Relaxed structures from a DFT study of self-trapped holes (a peroxide at charge +2) in amorphous In-Ga-Zn oxide (In:Ga:Zn = 2:1:3)

They can include metastable forms and reference structures, such as a clean host or a free molecule. Learned potentials proposed many of the starting structures, and made any amorphous part.

A periodic cell (Ga12In24O90Zn36, charge +2), relaxed in r2SCAN:
162
Lattice="12.7144 0 0 0 12.7144 0 0 0 12.7144" pbc="T T T"
O 1.745 3.303 0.077
O 9.56 3.581 0.108
Zn 10.168 11.065 0.111
O 12.144 11.29 0.313
O 9.111 0.056 0.572
Zn 7.751 9.21 0.596
Zn 12.594 9.354 0.588
O 11.811 1.589 0.667
Zn 5.225 11.175 0.927
O 5.801 0.269 0.984
Zn 9.865 1.89 0.963
Zn 4.729 7.345 1.043
O 1.762 9.166 0.958
In 3.463 4.173 1.096
O 2.328 5.989 1.079
Zn 10.056 7.5 1.072
Ga 0.081 0.06 1.216
O 1.845 0.613 1.275
Zn 0.242 3.043 1.33
Ga 0.453 6.111 1.343
O 9.652 9.479 1.264
In 7.189 5.76 1.391
O 6.617 7.793 1.363
O 12.024 7.655 1.511
O 11.874 4.705 1.551
O 5.117 5.443 1.799
O 7.071 10.635 1.76
In 7.547 0.018 2.097
O 9.061 6.057 2.155
O 4.228 10.415 2.476
In 2.598 9.042 2.802
O 9.693 2.366 2.879
O 12.196 12.538 2.948
Zn 2.419 1.466 2.962
O 6.883 1.817 2.976
O 3.599 3.234 2.96
In 10.379 4.452 3.049
O 4.363 7.825 3.007
O 0.946 2.932 3.147
In 6.104 9.181 3.08
O 0.891 6.205 3.41
In 9.267 10.148 3.368
Zn 10.582 0.769 3.52
Ga 4.915 6.116 3.548
Zn 11.819 7.942 3.469
O 9.014 12.218 3.574
O 8.01 8.572 3.693
Zn 5.108 2.145 3.818
O 1.143 7.643 3.769
O 3.839 0.694 4.008
In 2.173 4.445 4.015
Ga 7.962 2.686 4.139
O 10.786 6.402 4.164
O 6.55 6.042 4.286
In 8.582 6.681 4.342
O 10.996 9.418 4.343
O 1.936 10.41 4.315
O 8.681 4.409 4.429
In 4.051 11.422 4.384
O 6.05 10.672 4.538
In 0.241 11.884 4.75
Zn 12.66 2.494 4.789
O 3.713 5.553 4.768
O 11.257 3.721 4.927
O 1.16 1.065 5.256
O 6.181 2.998 5.284
O 11.146 0.328 5.414
O 8.616 1.896 5.702
In 12.066 5.644 5.65
O 1.065 4.358 5.796
O 8.791 10.475 5.769
Zn 6.341 4.835 5.931
In 9.085 12.553 5.942
In 1.487 9.028 6.007
Ga 6.933 10.593 6.133
Zn 3.882 6.815 6.213
O 8.899 7.435 6.304
O 3.5 8.644 6.269
In 10.246 9.022 6.298
O 0.024 10.576 6.301
In 9.534 3.811 6.39
O 4.112 11.147 6.442
O 0.128 7.409 6.467
Zn 6.613 1.718 6.701
O 7.073 12.357 6.802
Ga 1.79 1.545 6.91
O 5.518 6.238 7.094
Zn 11.456 1.046 7.182
O 2.981 2.92 7.234
O 7.88 4.864 7.23
O 6.378 9.246 7.258
Ga 2.012 4.438 7.389
O 10.971 5.109 7.369
Ga 4.553 9.579 7.615
O 2.76 6.091 7.71
In 7.282 7.292 7.7
Ga 3.995 12.391 7.751
O 0.254 1.906 7.949
O 10.386 2.631 7.949
O 2.242 0.098 7.961
O 5.055 1.16 8.004
O 9.894 12.691 7.956
Ga 12.566 10.403 8.119
O 1.216 9.161 8.23
O 10.868 9.622 8.19
In 0.723 6.966 8.465
O 7.567 1.981 8.55
Zn 11.89 3.647 8.663
Zn 6.547 0.047 8.765
Zn 7.261 3.948 8.835
O 0.807 4.757 8.781
Zn 10.006 5.937 8.785
Ga 9.28 1.518 8.882
O 4.773 11.16 8.899
Zn 4.052 2.572 8.979
In 4.444 6.116 9.052
O 4.187 8.475 9.13
O 8.902 7.542 9.173
O 5.36 4.045 9.341
Zn 1.092 0.782 9.425
O 12.406 11.716 9.355
O 11.606 6.937 9.583
Zn 10.439 11.802 9.62
O 6.263 6.94 9.696
Zn 2.456 9.128 9.744
O 8.747 4.751 10.028
O 2.401 2.387 10.079
In 10.456 8.694 10.084
O 1.713 7.399 10.32
O 7.377 12.117 10.298
O 10.038 0.981 10.513
O 11.998 3.504 10.724
Zn 7.705 10.384 10.695
Zn 4.155 11.519 10.681
In 1.422 4.153 10.788
O 3.405 5.174 10.82
Zn 5.406 8.551 10.81
In 7.958 6.637 10.899
O 9.705 10.538 10.911
O 2.296 10.634 10.938
Zn 12.702 7.419 11.217
Zn 0.415 11.169 11.175
O 0.649 0.542 11.292
Zn 5.202 4.324 11.273
O 4.224 0.586 11.358
Zn 11.714 1.659 11.358
O 12.135 9.216 11.361
Zn 8.349 0.521 11.53
O 7.376 8.73 11.461
Zn 8.096 3.659 11.59
O 7.145 2.02 11.657
Zn 2.612 6.615 11.879
In 10.953 4.883 12.039
O 9.844 6.748 11.997
O 4.934 10.296 11.973
In 2.453 1.407 12.057
O 6.852 5.199 12.13
O 0.209 5.766 12.125
O 4.068 7.829 12.109
Ga 5.559 1.435 12.336
Zn 3.119 9.606 12.424
O 4.609 3.011 12.571

A periodic cell (Ga12In24O90Zn36, charge +2), relaxed in HSE06:
162
Lattice="12.7144 0 0 0 12.7144 0 0 0 12.7144" pbc="T T T"
O 1.757 3.293 0.064
O 9.588 3.542 0.069
Zn 10.169 11.052 0.094
O 12.143 11.288 0.313
O 9.107 0.055 0.559
Zn 7.725 9.213 0.592
Zn 12.599 9.345 0.59
O 11.827 1.58 0.669
Zn 5.217 11.199 0.948
O 5.831 0.281 0.975
Zn 9.883 1.881 0.977
O 1.758 9.176 0.997
In 3.465 4.173 1.092
O 2.318 5.961 1.067
Zn 4.719 7.35 1.057
Zn 10.06 7.487 1.06
Ga 0.079 0.049 1.226
O 1.835 0.616 1.268
Zn 0.254 3.042 1.329
Ga 0.445 6.109 1.346
O 9.632 9.472 1.251
In 7.182 5.785 1.393
O 6.605 7.801 1.375
O 12.014 7.649 1.523
O 11.87 4.697 1.565
O 5.119 5.457 1.802
O 7.067 10.639 1.771
In 7.562 0.013 2.086
O 9.047 6.046 2.164
O 4.225 10.423 2.493
In 2.602 9.056 2.823
Zn 2.441 1.482 2.94
O 9.721 2.361 2.886
O 6.908 1.798 2.98
O 3.609 3.259 2.956
O 4.367 7.843 3.02
O 12.212 12.526 2.959
O 0.979 2.959 3.14
In 10.386 4.452 3.068
In 6.102 9.194 3.084
In 9.252 10.133 3.339
O 0.916 6.228 3.388
Zn 10.579 0.739 3.535
Ga 4.923 6.131 3.545
Zn 11.816 7.931 3.489
O 9.017 12.19 3.553
O 1.138 7.632 3.748
O 8.002 8.569 3.693
Zn 5.122 2.144 3.804
O 3.848 0.693 3.987
In 2.187 4.477 4.004
Ga 7.98 2.674 4.136
O 10.785 6.39 4.189
O 6.56 6.032 4.268
In 8.577 6.679 4.335
O 1.957 10.407 4.332
O 8.691 4.397 4.424
O 10.94 9.389 4.355
In 4.055 11.433 4.389
O 6.037 10.665 4.54
Zn 12.705 2.54 4.78
O 3.713 5.585 4.758
In 0.259 11.899 4.758
O 11.267 3.728 4.933
O 1.152 1.07 5.264
O 6.194 2.989 5.276
O 11.139 0.292 5.42
O 8.639 1.884 5.689
In 12.067 5.64 5.67
O 1.078 4.36 5.778
O 8.743 10.497 5.781
Zn 6.374 4.839 5.916
In 9.081 12.549 5.95
In 1.504 9.029 6.027
Ga 6.887 10.624 6.146
Zn 3.893 6.819 6.232
O 8.848 7.435 6.301
O 3.5 8.65 6.317
In 10.149 9.035 6.281
O 0.072 10.585 6.289
In 9.542 3.803 6.381
O 4.169 11.164 6.438
O 0.231 7.352 6.46
Zn 6.614 1.714 6.687
O 7.07 12.38 6.805
Ga 1.791 1.545 6.91
O 5.543 6.246 7.094
Zn 11.452 1.046 7.168
O 2.973 2.919 7.232
O 7.895 4.829 7.21
O 6.374 9.277 7.292
Ga 2.017 4.442 7.377
O 10.963 5.109 7.366
O 2.791 6.067 7.724
In 7.261 7.328 7.716
Ga 4.547 9.58 7.652
Ga 4.002 12.382 7.76
O 2.252 0.102 7.946
O 0.254 1.898 7.941
O 10.396 2.633 7.937
O 5.054 1.15 8.025
O 9.886 12.7 7.953
O 10.863 9.606 8.132
Ga 12.554 10.392 8.092
O 1.197 9.153 8.234
O 7.58 1.987 8.539
In 0.737 6.959 8.469
Zn 11.902 3.645 8.66
Zn 6.579 0.113 8.781
Zn 7.261 3.96 8.827
O 0.82 4.756 8.773
Zn 9.988 5.941 8.78
Ga 9.291 1.532 8.871
O 4.688 11.127 8.92
Zn 4.05 2.58 8.97
In 4.462 6.11 9.05
O 8.898 7.564 9.175
O 4.185 8.449 9.152
O 5.358 4.053 9.342
O 12.393 11.683 9.345
Zn 1.103 0.781 9.41
O 11.599 6.957 9.548
Zn 10.442 11.83 9.622
O 6.273 6.928 9.695
Zn 2.446 9.114 9.745
O 8.727 4.763 10.018
In 10.471 8.715 10.033
O 2.402 2.381 10.082
O 1.685 7.391 10.325
O 7.355 12.112 10.305
O 10.03 0.991 10.504
O 12.014 3.512 10.724
Zn 7.721 10.374 10.664
Zn 4.137 11.517 10.714
In 1.434 4.141 10.777
O 3.4 5.172 10.809
Zn 5.389 8.542 10.836
In 7.967 6.643 10.895
O 9.706 10.532 10.878
O 2.278 10.611 10.953
Zn 12.666 7.398 11.2
Zn 0.406 11.162 11.168
O 0.639 0.539 11.266
Zn 5.212 4.338 11.274
O 4.2 0.586 11.404
Zn 11.711 1.669 11.361
O 12.097 9.196 11.376
Zn 8.33 0.535 11.523
O 7.36 8.732 11.455
O 7.123 2.034 11.63
Zn 8.098 3.67 11.603
Zn 2.609 6.607 11.87
O 9.834 6.698 12.008
O 4.911 10.3 12.008
In 2.421 1.395 12.051
In 10.964 4.866 12.059
O 6.871 5.219 12.142
O 0.193 5.763 12.138
O 4.049 7.828 12.127
Ga 5.55 1.451 12.343
Zn 3.101 9.603 12.443
O 4.636 3.041 12.587

A periodic cell (Ga12In24O90Zn36, charge +1, net moment 1 μB), relaxed in r2SCAN:
162
Lattice="12.7144 0 0 0 12.7144 0 0 0 12.7144" pbc="T T T"
O 1.738 3.284 0.086
O 9.554 3.527 0.056
Zn 10.165 11.048 0.113
O 12.137 11.264 0.315
O 9.107 0.043 0.569
Zn 7.749 9.198 0.594
Zn 12.6 9.322 0.608
O 11.809 1.551 0.66
Zn 5.235 11.188 0.91
O 5.815 0.281 0.978
Zn 9.868 1.874 0.963
O 1.772 9.245 0.982
In 3.455 4.188 1.084
O 2.325 5.997 1.075
Zn 4.658 7.381 1.075
Zn 10.076 7.483 1.089
Ga 0.084 0.028 1.222
O 1.853 0.571 1.265
Zn 0.225 3.011 1.335
O 6.572 7.818 1.348
O 9.644 9.462 1.256
In 7.146 5.793 1.406
Ga 0.444 6.052 1.405
O 11.804 4.644 1.483
O 12.038 7.624 1.516
O 7.077 10.643 1.738
O 5.082 5.475 1.804
In 7.551 0.009 2.108
O 9.035 6.054 2.14
O 4.26 10.463 2.48
In 2.578 9.189 2.85
Zn 2.429 1.46 2.943
O 9.694 2.353 2.878
O 3.581 3.26 2.947
O 6.887 1.817 2.975
In 10.376 4.46 3.049
O 4.337 7.871 3.026
O 12.203 12.517 2.953
O 0.933 2.835 3.132
In 6.087 9.21 3.071
O 0.681 5.883 3.362
In 9.275 10.122 3.37
Zn 10.599 0.755 3.51
Zn 11.957 7.876 3.519
Ga 4.874 6.151 3.557
O 9.03 12.202 3.571
O 7.978 8.572 3.683
Zn 5.112 2.209 3.812
O 3.865 0.757 4.001
In 2.12 4.447 3.978
O 1.162 8.115 3.963
Ga 7.988 2.674 4.124
O 10.75 6.391 4.158
O 6.535 6.033 4.25
In 8.574 6.689 4.332
O 10.957 9.332 4.325
O 8.673 4.403 4.421
O 2.045 10.676 4.359
In 4.103 11.5 4.398
O 6.104 10.729 4.511
Zn 12.663 2.493 4.796
O 3.672 5.565 4.765
In 0.307 11.931 4.766
O 11.248 3.707 4.918
O 1.179 1.098 5.299
O 6.185 3.005 5.291
O 11.168 0.346 5.41
In 12.087 5.628 5.603
O 8.624 1.888 5.696
O 1.067 4.309 5.808
O 8.795 10.469 5.786
Zn 6.339 4.848 5.914
In 1.456 9.006 5.928
In 9.109 12.542 5.934
Ga 6.926 10.615 6.139
Zn 3.86 6.845 6.199
O 8.879 7.433 6.302
O 3.487 8.681 6.282
In 10.261 8.997 6.287
O 12.705 10.553 6.262
In 9.537 3.815 6.381
O 4.256 11.183 6.447
O 0.064 7.385 6.491
Zn 6.63 1.716 6.689
O 7.099 12.375 6.816
Ga 1.809 1.567 6.946
O 5.507 6.254 7.075
Zn 11.474 1.055 7.176
O 7.874 4.858 7.218
O 3.002 2.933 7.276
O 6.382 9.255 7.261
Ga 2.019 4.448 7.387
O 10.975 5.104 7.353
Ga 4.554 9.582 7.62
O 2.753 6.104 7.7
In 7.276 7.301 7.698
Ga 4.022 12.389 7.772
O 10.395 2.63 7.94
O 9.914 12.689 7.95
O 2.264 0.092 7.958
O 5.072 1.164 8.037
O 0.263 1.895 7.981
Ga 12.571 10.381 8.085
O 1.221 9.148 8.197
O 10.87 9.607 8.188
O 7.587 1.985 8.547
In 0.704 6.965 8.459
Zn 11.897 3.653 8.657
Zn 6.581 0.089 8.778
Zn 7.259 3.953 8.828
O 0.816 4.755 8.786
Zn 10.005 5.934 8.765
Ga 9.299 1.516 8.877
O 4.74 11.132 8.923
Zn 4.056 2.575 9.009
In 4.438 6.126 9.04
O 4.19 8.456 9.132
O 8.905 7.539 9.171
O 5.362 4.054 9.344
O 12.42 11.685 9.34
Zn 1.089 0.735 9.425
O 11.597 6.917 9.597
Zn 10.452 11.785 9.606
O 6.268 6.928 9.691
Zn 2.449 9.117 9.722
O 8.737 4.749 10.018
O 2.399 2.375 10.096
In 10.464 8.683 10.084
O 1.695 7.398 10.314
O 7.378 12.108 10.302
O 10.041 0.961 10.507
O 11.994 3.487 10.718
Zn 7.712 10.373 10.686
Zn 4.139 11.518 10.694
In 1.414 4.145 10.796
O 3.399 5.176 10.815
Zn 5.401 8.54 10.818
In 7.966 6.632 10.899
O 9.711 10.53 10.902
O 2.288 10.62 10.925
Zn 12.692 7.386 11.236
Zn 0.403 11.133 11.178
O 0.639 0.513 11.287
Zn 5.203 4.351 11.274
O 4.217 0.583 11.373
Zn 11.712 1.646 11.356
O 12.135 9.191 11.373
Zn 8.35 0.52 11.532
O 7.375 8.723 11.454
O 7.13 2.011 11.618
Zn 8.075 3.657 11.579
Zn 2.59 6.612 11.877
In 10.952 4.863 12.046
O 9.847 6.734 12.003
O 4.931 10.291 11.972
In 2.433 1.388 12.06
O 6.854 5.206 12.138
O 0.222 5.734 12.136
O 4.05 7.827 12.104
Ga 5.554 1.446 12.336
Zn 3.112 9.605 12.421
O 4.627 3.032 12.575

A periodic cell (Ga12In24O90Zn36, charge +1, net moment 1 μB), relaxed in HSE06:
162
Lattice="12.7144 0 0 0 12.7144 0 0 0 12.7144" pbc="T T T"
O 9.588 3.489 0.021
O 1.751 3.278 0.069
Zn 10.165 11.038 0.094
O 12.135 11.268 0.315
O 9.104 0.044 0.554
Zn 7.728 9.199 0.586
Zn 12.603 9.321 0.612
O 11.828 1.549 0.659
Zn 5.233 11.204 0.92
O 5.844 0.288 0.966
Zn 9.889 1.864 0.979
O 1.763 9.245 1.019
In 3.456 4.186 1.083
O 2.309 5.968 1.08
Zn 4.652 7.386 1.096
Zn 10.077 7.471 1.082
Ga 0.082 0.024 1.231
O 9.629 9.457 1.242
O 1.844 0.582 1.255
Zn 0.239 3.016 1.331
In 7.14 5.813 1.41
Ga 0.433 6.064 1.402
O 6.565 7.822 1.357
O 11.81 4.647 1.511
O 12.027 7.626 1.537
O 7.077 10.645 1.74
O 5.083 5.487 1.809
In 7.563 0.003 2.096
O 9.023 6.042 2.151
O 4.255 10.46 2.479
Zn 2.447 1.479 2.924
O 9.726 2.348 2.885
O 3.596 3.288 2.947
In 2.574 9.203 2.873
O 6.916 1.802 2.973
O 4.346 7.888 3.045
O 12.225 12.516 2.964
O 0.971 2.878 3.123
In 10.382 4.462 3.068
In 6.085 9.224 3.071
In 9.248 10.111 3.339
O 0.7 5.917 3.374
Zn 10.598 0.724 3.534
Zn 11.944 7.888 3.547
O 9.033 12.176 3.547
Ga 4.887 6.166 3.558
O 7.97 8.565 3.675
Zn 5.132 2.207 3.797
O 3.876 0.76 3.976
In 2.148 4.476 3.979
O 1.156 8.115 3.965
Ga 8.01 2.661 4.118
O 6.547 6.021 4.235
O 10.748 6.383 4.185
In 8.571 6.687 4.328
O 8.685 4.39 4.416
O 10.888 9.317 4.351
O 2.078 10.694 4.361
In 4.108 11.513 4.385
O 6.102 10.748 4.482
Zn 12.709 2.539 4.781
O 3.676 5.602 4.761
In 0.337 11.935 4.766
O 11.261 3.714 4.923
O 1.17 1.104 5.294
O 6.199 2.997 5.282
O 11.16 0.291 5.42
In 12.084 5.619 5.627
O 8.652 1.875 5.679
O 1.082 4.303 5.791
O 8.706 10.499 5.804
Zn 6.374 4.853 5.902
In 1.459 8.976 5.93
In 9.098 12.534 5.945
Zn 3.872 6.853 6.226
O 0.055 10.55 6.244
Ga 6.822 10.679 6.156
O 8.818 7.43 6.302
O 3.478 8.695 6.326
In 10.121 9.032 6.276
In 9.544 3.803 6.373
O 4.391 11.208 6.43
O 0.189 7.298 6.495
Zn 6.636 1.718 6.673
O 7.094 12.42 6.829
Ga 1.813 1.567 6.933
O 5.533 6.265 7.077
Zn 11.472 1.048 7.157
O 7.889 4.817 7.2
O 2.998 2.929 7.269
O 6.366 9.291 7.297
Ga 2.026 4.447 7.374
O 10.965 5.1 7.353
O 2.79 6.074 7.719
In 7.245 7.348 7.718
Ga 4.536 9.567 7.663
Ga 4.035 12.373 7.767
O 2.278 0.087 7.917
O 10.413 2.628 7.924
O 9.903 12.698 7.949
O 0.267 1.88 7.965
O 5.066 1.148 8.07
O 10.861 9.598 8.125
Ga 12.565 10.362 8.051
O 1.2 9.127 8.207
O 7.607 2.003 8.538
In 0.723 6.951 8.474
Zn 11.91 3.648 8.653
Zn 6.621 0.18 8.806
Zn 7.258 3.972 8.825
O 0.831 4.747 8.78
Zn 9.986 5.941 8.758
Ga 9.316 1.532 8.866
O 4.585 11.07 8.937
Zn 4.053 2.58 9
In 4.457 6.115 9.045
O 8.899 7.564 9.173
O 4.183 8.408 9.16
O 5.359 4.06 9.349
O 12.413 11.651 9.319
Zn 1.104 0.721 9.397
O 11.588 6.938 9.566
Zn 10.461 11.812 9.602
O 6.282 6.913 9.694
Zn 2.438 9.102 9.726
O 8.722 4.763 10.013
In 10.479 8.707 10.027
O 2.399 2.365 10.094
O 1.667 7.389 10.332
O 7.336 12.104 10.317
O 10.034 0.97 10.498
O 12.012 3.498 10.718
Zn 7.725 10.366 10.654
Zn 4.105 11.512 10.727
In 1.429 4.13 10.783
O 3.394 5.171 10.817
Zn 5.383 8.528 10.848
In 7.978 6.637 10.898
O 9.71 10.529 10.865
O 2.262 10.59 10.95
Zn 12.652 7.372 11.223
Zn 0.39 11.125 11.168
O 0.631 0.51 11.252
Zn 5.213 4.36 11.281
O 4.192 0.581 11.414
Zn 11.711 1.656 11.356
O 7.361 8.725 11.445
O 12.09 9.177 11.389
Zn 8.33 0.532 11.524
O 7.109 2.026 11.592
Zn 8.082 3.667 11.596
Zn 2.585 6.602 11.878
In 2.403 1.378 12.05
O 9.839 6.684 12.019
O 4.908 10.289 11.996
In 10.964 4.847 12.067
O 4.03 7.823 12.131
O 6.873 5.221 12.152
O 0.204 5.737 12.152
Ga 5.545 1.458 12.34
Zn 3.093 9.598 12.445
O 4.65 3.055 12.594
